Relaxed structures: amorphous Al54La46 oxynitride with 10% N

A learned potential made each cell by melting and quenching, and DFT then relaxed it at 0 K.

A cell of the glass, with its volume free (Al23La19N6O54), relaxed in r2SCAN+rVV10:
102
Lattice="11.3155 0 0 0 11.3155 0 0 0 11.3155" pbc="T T T"
O 0.644 1.753 0.135
O 5.292 9.595 0.249
Al 3.443 9.42 0.347
La 6.895 7.515 0.527
O 11.263 5.872 0.594
N 4.853 6.167 0.947
Al 9.622 5.882 1.127
N 2.304 8.14 1.14
Al 7.97 3.333 1.261
La 0.798 11.101 1.275
O 8.392 10.398 1.415
Al 5.123 2.044 1.581
O 8.804 1.881 1.72
O 3.494 2.741 1.832
Al 5.568 10.305 1.844
O 6.293 3.466 1.87
Al 3.434 6.879 1.864
O 9.022 4.497 2.032
Al 5.561 5.074 2.22
O 9.368 7.263 2.175
O 3.808 10.209 2.185
O 2.36 5.533 2.342
Al 7.947 0.512 2.35
N 6.077 0.657 2.51
O 6.522 8.934 2.502
La 0.622 7.179 2.791
Al 3.037 4.042 2.918
O 6.723 6.177 2.964
O 11.276 9.697 2.993
O 1.048 0.796 3.55
O 4.185 7.654 3.478
La 10.19 2.616 3.648
O 4.554 4.628 3.631
Al 5.991 7.676 3.558
La 9.107 9.256 3.581
Al 3.652 9.401 3.746
O 8.78 0.308 3.91
O 10.928 4.808 4.111
Al 5.453 0.458 4.325
O 2.005 3.399 4.283
La 8.781 5.94 4.357
Al 0.696 10.523 4.404
O 4.047 1.515 4.47
Al 2.321 1.638 4.48
O 10.458 7.645 4.643
O 2.173 9.586 4.653
N 5.013 10.082 4.798
O 8.427 3.62 4.862
O 1.817 6.3 5.006
La 6.088 3.386 5.089
Al 1.065 4.72 5.067
O 6.875 7.861 5.057
O 6.527 1.133 5.554
O 10.8 10.387 5.688
O 1.822 0.871 5.994
O 10.699 2.204 5.963
La 4.096 6.436 5.981
Al 6.071 9.157 5.977
La 8.562 0.481 6.405
N 5.869 5.078 6.519
O 9.483 6.315 6.706
La 0.325 7.234 6.687
O 0.666 4.623 6.798
La 3.374 10.619 6.831
O 4.754 8.572 7.027
Al 0.657 1.639 7.053
O 7.328 9.707 7.078
La 9.552 4.006 7.161
Al 11.201 10.197 7.399
O 3.012 5.521 7.742
O 1.465 9.46 7.677
O 8.357 2.118 7.965
O 11.06 0.495 8.079
O 10.257 8.9 8.087
O 1.724 2.521 8.156
Al 1.81 4.297 8.151
La 8.311 7.646 8.164
Al 6.103 5.215 8.328
O 4.772 0.194 8.46
O 7.84 5.087 8.583
O 0.63 6.656 9.227
O 5.915 6.869 9.159
La 5.577 9.48 9.207
O 5.167 4.094 9.319
La 6.326 1.947 9.362
N 10.341 4.104 9.567
O 1.889 4.424 9.983
Al 8.669 4.633 10.028
La 3.736 6.112 10.035
O 3.459 8.558 9.963
La 0.961 8.742 9.999
La 10.014 1.689 10.073
O 8.049 0.351 10.18
O 7.915 8.884 10.243
Al 0.292 5.23 10.284
La 2.712 2.004 10.522
O 7.927 3.265 10.841
O 10.536 10.326 10.934
Al 8.748 10.269 10.986
O 8.538 6.027 11.075
O 2.473 10.832 11.064
O 4.978 1.608 11.227

A cell of the glass, with its volume free (Al22La20N6O54), relaxed in r2SCAN+rVV10:
102
Lattice="11.3378 0 0 0 11.3378 0 0 0 11.3378" pbc="T T T"
O 1.661 3.187 0.009
Al 10.46 5.773 0.031
La 7.599 4.001 0.134
O 8.865 6.587 0.175
La 10.723 2.124 0.323
O 6.867 10.443 0.824
La 10.716 9.578 0.921
O 3.853 9.806 1.415
N 1.879 0.836 1.609
Al 5.16 2.236 1.603
Al 2.162 2.633 1.611
O 5.384 6.989 1.648
O 11.079 5.76 1.67
O 3.773 3.244 1.939
O 10.194 0.216 2.028
Al 5.526 10.298 1.966
La 8.01 0.893 2.065
O 6.561 3.084 2.207
O 9.641 2.815 2.307
La 7.589 7.404 2.268
O 5.303 0.677 2.385
Al 2.496 10.617 2.375
O 7.989 5.144 2.522
O 1.041 9.652 2.701
O 9.48 8.682 2.842
O 1.236 3.515 2.859
Al 0.476 5.107 3.071
Al 9.189 4.152 3.297
N 6.145 9.318 3.363
Al 6.612 4.252 3.585
La 0.245 1.054 3.778
La 4.41 7.859 3.786
O 3.277 10.437 3.971
O 5.946 5.842 4.14
O 1.44 6.19 4.069
La 11.233 8.429 4.21
O 10.534 4.733 4.295
O 7.892 0.637 4.398
La 3.129 3.889 4.432
O 8.036 3.601 4.51
O 5.474 3.284 4.687
O 2.724 1.727 4.821
La 4.953 0.67 4.935
Al 8.335 2.051 5.308
La 7.565 9.55 5.25
O 2.278 8.375 5.383
Al 2.296 10.147 5.453
N 0.58 10.797 5.508
O 10.091 2.195 5.564
O 8.109 6.894 5.583
Al 1.933 6.686 5.746
Al 10.841 3.789 5.818
O 3.4 5.762 5.846
Al 6.429 6.402 5.771
O 5.639 7.978 5.898
O 9.838 8.996 6.083
O 1.207 3.66 6.156
Al 5.934 3.404 6.428
O 6.104 10.782 6.445
O 7.359 2.325 6.745
O 3.276 10.834 6.741
Al 10.769 10.315 6.826
O 4.646 2.338 6.984
O 0.732 6.632 7.02
N 5.853 5.177 7.121
La 2.303 1.723 7.17
La 9.651 6.833 7.194
O 10.078 4.405 7.287
Al 4.05 5.752 7.493
La 4.855 9.394 7.84
O 9.618 11.307 7.824
O 3.657 7.373 8.02
O 0.056 9.543 8.345
La 9.257 2.306 8.457
O 3.02 4.717 8.51
O 0.376 2.18 8.806
La 0.684 4.464 8.77
Al 6.695 5.212 8.803
O 7.967 6.494 8.791
La 5.773 1.459 9.001
O 7.327 3.572 9.085
La 1.656 7.925 9.078
Al 10.057 10.344 9.281
O 6.344 10.664 9.315
O 3.459 1.77 9.366
O 3.45 9.983 9.785
O 0.102 6.468 10.062
N 8.898 9.221 10.138
Al 8.179 7.522 10.199
La 1.938 0.391 10.403
N 5.762 5.384 10.388
O 10.871 11.294 10.526
La 3.801 3.954 10.562
Al 7.178 9.832 10.561
O 10.075 4.188 10.65
O 6.539 8.121 10.7
O 3.593 7.404 10.921
O 8.528 1.817 10.969
O 5.484 2.372 11.224
Al 5.26 6.924 11.23
Al 3.224 9.048 11.275
O 1.48 9.274 11.258

A cell of the glass, with its volume free (Al23La19N6O54), relaxed in r2SCAN+rVV10:
102
Lattice="11.3213 0 0 0 11.3213 0 0 0 11.3213" pbc="T T T"
O 7.626 2.096 0.016
Al 0.859 3.558 0.116
O 2.503 4.593 0.093
Al 3.11 8.654 0.1
O 6.582 7.201 0.175
Al 5.874 5.645 0.331
O 5.586 0.223 0.542
O 10.795 9.184 0.477
O 9.444 0.125 0.581
O 7.265 4.678 0.741
O 2.148 7.352 0.721
Al 6.013 1.949 0.751
O 10.267 2.871 1.01
Al 8.929 1.66 1.173
O 7.938 9.089 1.241
Al 2.127 5.762 1.422
O 9.497 6.733 1.358
Al 7.843 7.3 1.401
Al 9.515 9.895 1.422
O 0.407 5.387 1.461
O 4.124 9.267 1.482
O 3.059 0.649 1.578
O 1.496 2.95 1.666
O 4.876 5.372 1.724
Al 4.527 11.014 1.845
Al 0.023 2.517 2.409
O 5.775 2.366 2.458
O 0.152 0.743 2.593
Al 10.497 5.934 2.579
La 3.542 3.083 2.658
O 8.45 1.831 2.831
Al 1.848 0.319 2.884
La 7.221 4.386 3.028
O 7.141 6.854 2.959
O 2.731 5.45 3.062
O 9.659 9.882 3.176
Al 4.448 6.043 3.288
O 9.404 4.841 3.366
Al 3.772 9.119 3.398
La 7.086 9.335 3.557
N 4.935 10.756 3.644
N 2.217 10.045 3.757
O 11.31 3.023 4.096
O 11.293 6.582 4.058
N 2.48 1.455 4.224
N 4.291 7.588 4.203
La 0.188 8.981 4.347
La 9.86 0.86 4.438
O 5.125 4.807 4.489
La 6.472 1.408 4.79
O 7.918 11.105 4.911
Al 3.499 11.318 4.898
Al 1.361 2.503 5.205
O 8.256 3.06 5.55
La 10.151 4.754 5.471
La 2.173 6.178 5.48
O 7.352 8.458 5.544
La 5.946 6.851 5.975
O 10.686 10.511 6.005
O 4.459 1.343 6.101
N 2.059 3.919 6.107
O 0.201 1.818 6.418
O 1.129 8.106 6.41
O 3.806 10.251 6.356
La 4.276 3.634 6.937
O 8.016 5.453 6.932
La 8.401 9.817 7.047
O 6.637 0.188 7.149
Al 4.908 0.019 7.247
Al 7.876 3.708 7.177
Al 11.303 0.281 7.251
O 0.177 5.717 7.272
O 9.518 7.733 7.342
O 4.032 6.278 7.488
Al 11.236 7.448 7.556
O 6.396 3.036 7.769
Al 8.237 6.777 8.2
La 2.588 9.267 8.183
La 0.758 3.501 8.271
O 1.356 11.229 8.269
O 9.961 0.369 8.384
O 9.098 3.256 8.389
N 6.534 7.516 8.378
O 4.5 11.072 8.921
La 7.758 1.198 8.993
O 3.172 3.291 8.973
Al 4.94 6.803 8.971
O 0.476 8.285 9.009
O 7.903 10.271 9.367
O 9.073 6.356 9.684
O 4.065 8.067 9.964
O 4.986 5.373 10.119
O 0.01 4.574 10.239
La 11.236 10.908 10.314
La 3.149 0.948 10.368
O 1.017 2.051 10.395
Al 3.83 4.068 10.4
La 9.005 4.292 10.549
La 6.318 9.304 10.467
O 2.284 10.025 10.664
La 11.142 7.084 10.893
O 4.666 2.779 11.274

A cell of the glass, with its volume free (Al23La19N6O54), relaxed in r2SCAN+rVV10:
102
Lattice="11.3943 0 0 0 11.3943 0 0 0 11.3943" pbc="T T T"
O 0.973 2.439 0.015
O 10.218 0.326 0.054
La 9.875 2.534 0.116
La 4.116 6.337 0.18
La 0.212 7.792 0.435
Al 9.559 10.087 0.436
La 6.034 10.207 0.743
O 8.067 9.095 0.786
O 5.005 1.218 1.05
O 6.877 5.333 1.034
Al 3.039 9.16 1.017
La 1.067 0.327 1.394
Al 6.734 2.036 1.664
O 8.247 2.928 1.824
La 1.176 4.133 1.809
O 2.35 7.75 1.809
La 8.545 7.016 1.907
N 10.67 9.619 1.869
O 3.28 10.537 2.067
O 7.18 0.417 2.274
O 10.962 2.677 2.262
O 10.819 6.168 2.327
Al 4.225 1.865 2.442
O 2.555 2.207 2.668
Al 6.402 4.719 2.65
O 5.085 5.964 2.719
N 5.631 3.032 3.017
O 5.285 9.1 3.187
O 2.256 5.387 3.319
Al 2.199 7.111 3.421
Al 10.733 10.472 3.495
Al 4.148 10.402 3.589
O 7.788 5.053 3.668
Al 5.134 7.416 3.695
O 0.988 11.125 3.725
Al 7.93 0.067 3.806
O 4.625 0.73 3.785
La 9.402 3.111 3.84
N 9.669 0.586 3.987
Al 10.82 6.55 4.052
O 9.317 7.519 4.241
O 0.809 7.568 4.37
O 3.543 7.46 4.491
Al 5.641 1.966 4.625
La 3.758 4.77 4.866
N 7.597 10.035 4.894
La 2.205 1.307 5.018
O 6.211 7.011 5.023
O 10.575 5.19 5.107
O 7.134 1.248 5.166
O 3.48 10.303 5.21
Al 8.957 8.904 5.297
O 10.526 9.854 5.279
Al 10.23 0.27 5.717
O 1.903 3.452 5.661
O 4.586 2.628 5.836
La 8.167 5.858 5.866
La 1.586 9.151 5.934
La 5.443 8.888 6.21
O 0.198 1.178 6.343
O 9.134 3.474 6.347
Al 7.467 11.197 6.31
O 8.56 8.165 6.825
La 0.061 3.68 7.011
O 3.779 5.492 7.019
O 9.042 0.238 7.065
O 3.354 8.476 7.439
O 6.636 4.546 7.463
N 6.348 10.552 7.558
Al 3.819 6.905 8.031
O 1.028 9.904 7.978
La 8.158 2.599 8.08
La 4.386 3.503 8.085
O 5.574 7.256 8.258
Al 6.549 5.853 8.63
O 5.944 1.833 8.943
O 1.808 3.776 8.902
O 8.194 6.433 8.858
La 11.029 0.05 8.955
O 10.256 2.289 8.974
La 8.178 8.863 9.017
Al 6.178 0.054 9.073
O 11.103 5.527 9.086
O 1.875 0.794 9.348
La 2.96 10.013 9.336
O 2.792 6.464 9.374
Al 1.408 5.355 9.648
Al 9.489 5.702 9.82
Al 2.024 2.395 10.028
O 5.741 5.056 9.987
O 8.542 4.208 10.192
O 10.094 9.366 10.24
O 7.43 10.884 10.168
O 4.785 11.378 10.184
O 3.72 2.763 10.378
Al 5.084 1.735 10.701
Al 6.983 4.314 11.03
O 6.546 2.648 11.333
O 9.612 6.613 11.288
O 1.52 5.584 11.388
N 4.398 8.527 11.378
O 1.731 9.762 11.355

A cell of the glass, with its volume free (Al22La20N6O54), relaxed in r2SCAN+rVV10:
102
Lattice="11.3426 0 0 0 11.3426 0 0 0 11.3426" pbc="T T T"
O 3.924 0.895 0.204
Al 2.501 1.971 0.308
O 10.894 6.658 0.517
O 1.434 9.145 0.459
O 2.485 3.577 1.056
O 6.593 9.482 1.2
O 6.764 1.06 1.328
La 8.769 8.267 1.449
La 4.051 5.241 1.466
Al 9.829 3.392 1.587
O 1.785 1.153 1.743
O 8.145 3.838 1.72
La 11.121 11.198 1.79
O 6.168 6.328 1.857
Al 6.925 2.619 2.143
Al 0.084 6.285 2.144
Al 1.988 8.715 2.073
Al 7.155 10.855 2.134
O 10.954 4.572 2.251
N 1.829 6.879 2.327
O 8.852 10.49 2.381
La 4.169 0.489 2.534
O 10.31 2.005 2.481
O 3.455 9.63 2.475
O 5.311 3.229 2.6
O 10.196 7.111 3.077
O 0.785 9.549 3.095
La 1.186 2.977 3.185
Al 6.289 6.754 3.561
O 6.143 10.903 3.604
O 3.253 5.101 3.842
O 7.811 7.665 3.837
O 7.4 2.473 3.894
Al 2.039 6.385 4.064
Al 6.017 3.562 4.246
La 8.93 5.445 4.405
O 0.437 1.234 4.555
N 6.54 5.242 4.59
O 5.293 7.739 4.665
La 9.406 1.299 4.758
O 0.564 5.692 4.775
La 10.934 8.673 4.803
La 3.609 9.341 4.846
O 3.16 0.43 4.911
O 2.12 7.697 5.23
La 7.213 9.477 5.211
O 9.354 10.302 5.219
O 4.767 3.054 5.377
Al 3.523 4.286 5.353
O 10.259 3.668 5.517
O 1.946 3.48 5.583
Al 1.561 0.577 5.709
Al 0.454 4.415 5.967
O 0.91 10.345 6.171
O 5.144 10.084 6.405
O 8.416 5.894 6.686
La 5.962 6.345 6.674
La 4.741 1.027 6.752
O 8.46 1.8 6.781
O 3.656 5.288 6.781
O 1.887 1.335 7.313
O 10.925 8.289 7.263
La 1.653 7.04 7.496
O 6.838 8.476 7.583
Al 11.195 10.042 7.581
La 9.267 3.89 7.686
N 0.536 4.857 7.757
O 6.702 0.055 8.064
Al 8.373 0.613 8.079
La 2.504 3.494 8.09
Al 5.728 9.853 8.156
N 9.54 10.574 8.303
O 3.76 7.832 8.457
O 4.844 2.734 8.645
O 4.195 11.099 8.622
La 8.882 7.89 8.724
O 10.869 2.144 8.79
Al 0.97 1.044 8.852
O 5.83 5.664 9.113
N 0.826 10.577 9.124
O 8.222 1.792 9.509
O 9.318 5.509 9.527
Al 5.039 4.146 9.636
Al 4.33 6.641 9.602
O 1.077 7.217 9.752
O 3.482 5.056 9.882
Al 10.429 10.499 9.932
O 1.852 2.072 10.029
La 3.035 9.726 10
O 5.703 9.654 9.963
La 5.876 1.009 10.242
Al 9.825 1.946 10.203
La 0.199 5.018 10.241
O 7.47 7.513 10.827
N 10.019 8.999 10.832
O 10.345 0.535 11.033
Al 0.226 8.099 11.007
O 5.824 3.693 11.11
O 4.547 7.452 11.137
O 10.024 3.363 11.203
La 7.592 5.232 11.151
Al 6.025 8.473 11.224

A cell of the glass, with its volume free (Al23La19N6O54), relaxed in r2SCAN+rVV10:
102
Lattice="11.3362 0 0 0 11.3362 0 0 0 11.3362" pbc="T T T"
O 5.311 9.613 0.343
O 8.314 1.362 0.401
La 7.519 10.289 0.421
O 9.814 6.728 0.458
O 1.806 10.834 0.616
O 11.049 1.294 0.794
Al 0.679 2.739 0.818
O 6.215 2.992 1.001
O 2.91 8.262 1.047
Al 7.965 2.912 1.205
O 7.599 8.076 1.64
O 3.897 4.186 1.71
La 4.104 11.097 1.799
O 1.405 5.813 1.939
Al 9.174 7.376 1.993
La 11.149 10.789 2.366
O 1.018 3.087 2.465
O 6.064 0.471 2.673
Al 2.86 5.152 2.679
O 10.394 8.416 2.74
O 8.828 11.281 2.705
N 8.625 3.148 2.941
Al 2.934 8.197 2.859
O 8.817 6.076 3.147
La 5.18 3.003 3.285
La 11.002 4.774 3.331
O 4.327 9.19 3.293
O 3.596 6.655 3.351
O 1.528 9.046 3.485
La 6.122 7.502 3.578
Al 7.336 11.182 3.649
O 3.403 1.054 3.673
Al 9.184 1.523 3.702
Al 8.05 4.66 3.907
O 10.878 1.104 4.025
O 6.326 4.97 4.018
Al 0.148 8.102 4.127
O 2.89 4.192 4.165
O 0.643 6.492 4.59
O 6.873 9.759 4.574
La 1.622 2.274 4.766
N 7.95 0.972 5.062
La 4.24 10.698 5.233
O 11.324 3.884 5.416
O 8.613 4.736 5.606
O 10.749 8.568 5.622
O 5.275 2.717 5.813
La 2.767 5.855 5.816
O 5.81 7.199 5.808
Al 7.421 10.589 6.115
Al 6.66 1.68 6.239
N 5.895 0.087 6.733
O 2.97 0.921 6.686
La 6.626 5.101 6.849
La 10.335 6.303 6.84
O 3.663 8.955 6.769
La 9.837 2.728 6.865
O 2.984 3.755 6.937
Al 10.335 9.625 6.937
O 0.49 10.58 7.039
Al 4.043 2.362 7.09
Al 5.05 7.943 7.199
N 8.577 9.814 7.2
O 7.483 2.745 7.394
O 0.647 2.058 7.491
Al 1.463 0.551 7.634
N 1.275 6.306 7.6
O 4.41 6.448 7.867
O 7.921 6.762 8.078
La 1.7 8.528 8.083
Al 7.801 8.573 8.288
O 6.041 8.799 8.343
O 10.631 8.549 8.387
N 10.238 4.542 8.505
La 1.382 4.079 8.592
O 4.705 2.088 8.686
La 4.827 10.896 8.939
O 2.043 11.307 9.184
O 5.92 4.68 9.415
Al 4.543 5.831 9.484
O 9.706 2.002 9.568
La 7.078 2.27 9.628
O 6.776 0.066 9.881
O 8.425 8.571 10.006
O 3.2 8.884 9.993
Al 10.171 9.008 10.042
Al 9.892 3.723 10.076
O 3.029 5.168 10.108
La 7.672 6.288 10.531
Al 2.283 0.726 10.719
O 0.483 8.562 10.679
O 5.228 6.863 10.761
O 1.904 2.408 10.923
O 9.933 10.523 10.917
Al 9.829 0.933 10.952
La 4.255 3.261 11.027
O 4.002 0.83 11.071
O 8.443 3.998 11.099
O 11.208 4.018 11.231
La 0.723 6.216 11.248
Al 4.365 8.272 11.209
Al 1.958 9.268 11.222
